Relaxed point defects in TeW7Na16O32 (P-43m)

Each is one defect in a periodic cell, named by the atoms that it adds and removes. Nearby atoms may have rearranged, and its site needn't be the most stable one. Unless it was free, the lattice is the bulk crystal's, which may come from another functional.

One O vacancy (Na32O63Te2W14), relaxed in r2SCAN:
111
Lattice="9.0944 9.0944 0 9.0944 0 9.0944 -18.1888 -18.1888 -18.1888" pbc="T T T"
W -11.395 -11.395 -15.963
W -15.917 -15.917 -15.917
O -10.351 -10.351 -14.958
O -14.886 -14.886 -14.886
O -12.413 -12.413 -14.908
O -7.852 -7.852 -14.885
Na -12.517 -14.805 -14.805
Na -7.962 -10.226 -14.791
W -9.122 -13.643 -13.643
Na -10.272 -10.272 -12.691
O -10.157 -12.607 -12.607
O -5.589 -8.095 -12.625
Na -12.543 -12.543 -12.543
Na -7.967 -7.967 -12.452
Na -5.71 -5.71 -12.517
O -12.413 -14.908 -12.413
O -7.926 -10.343 -12.392
W -11.395 -15.963 -11.395
W -6.875 -11.381 -11.381
O -10.351 -14.958 -10.351
O -5.815 -10.373 -10.373
O -3.338 -7.892 -10.369
Na -10.272 -12.691 -10.272
O -7.926 -12.392 -10.343
Na -3.447 -10.259 -10.259
Na -7.962 -14.791 -10.226
Na -5.73 -7.978 -10.208
O -3.513 -3.513 -10.157
O -8.024 -8.024 -10.084
O -5.576 -5.576 -10.15
Te -9.168 -9.168 -9.168
W -4.549 -4.549 -9.122
O -5.589 -12.625 -8.095
O -1.064 -8.055 -8.055
O -3.515 -5.579 -8.097
Na -7.967 -12.452 -7.967
Na -5.73 -10.208 -7.978
O -8.024 -10.084 -8.024
Na -3.424 -7.98 -7.98
Na -1.131 -5.697 -7.962
O -7.852 -14.885 -7.852
O -3.338 -10.369 -7.892
O -1.249 -3.298 -7.926
O -5.757 -7.831 -7.831
W -2.287 -2.287 -6.875
W -6.818 -6.818 -6.818
O -3.323 -3.323 -5.858
O -5.785 -5.785 -5.785
O -1.278 -1.278 -5.815
O 1.263 1.263 -5.757
Na -5.71 -12.517 -5.71
Na -1.131 -7.962 -5.697
Na -3.432 -5.711 -5.711
Na 1.116 -1.114 -5.73
O -5.576 -10.15 -5.576
O -3.515 -8.097 -5.579
O -1.058 -5.597 -5.597
O 0.999 -3.53 -5.589
W -0.03 -4.563 -4.563
W -4.549 -9.122 -4.549
O -3.513 -10.157 -3.513
O 0.999 -5.589 -3.53
O -1.071 -3.538 -3.538
O 3.516 0.997 -3.515
Na -3.445 -3.445 -3.445
Na -1.165 -1.165 -3.447
Na 1.114 1.114 -3.424
Na 3.383 3.383 -3.432
O -1.249 -7.926 -3.298
O -3.323 -5.858 -3.323
O 3.281 -3.319 -3.319
O 1.202 -1.274 -3.338
W -2.287 -6.875 -2.287
W 2.226 -2.301 -2.301
O -1.278 -5.815 -1.278
O 1.202 -3.338 -1.274
O 3.23 -1.257 -1.257
Na -1.165 -3.447 -1.165
Na 5.497 -1.178 -1.178
O 5.796 1.169 -1.249
Na 1.116 -5.73 -1.114
O -1.066 -1.066 -1.066
O 1.039 1.039 -1.064
Na 3.398 1.133 -1.131
O 3.497 3.497 -1.058
O 5.556 5.556 -1.071
Te -0.014 -0.014 -0.014
W 4.531 4.531 -0.03
O 3.516 -3.515 0.997
O 1.039 -1.064 1.039
O 5.564 3.506 0.999
Na 1.114 -3.424 1.114
Na 3.398 -1.131 1.133
Na 5.737 1.127 1.127
O 8.105 1.071 1.071
Na 7.981 3.364 1.116
O 5.796 -1.249 1.169
O 3.303 1.242 1.242
O 7.82 5.757 1.202
O 1.263 -5.757 1.263
Na 3.383 -3.432 3.383
Na 7.981 1.116 3.364
O 3.497 -1.058 3.497
O 5.564 0.999 3.506
O 8.039 3.518 3.518
O 10.092 5.579 3.516
W 4.531 -0.03 4.531
O 5.556 -1.071 5.556
O 10.092 3.516 5.579
O 7.82 1.202 5.757
O 12.331 5.772 5.772
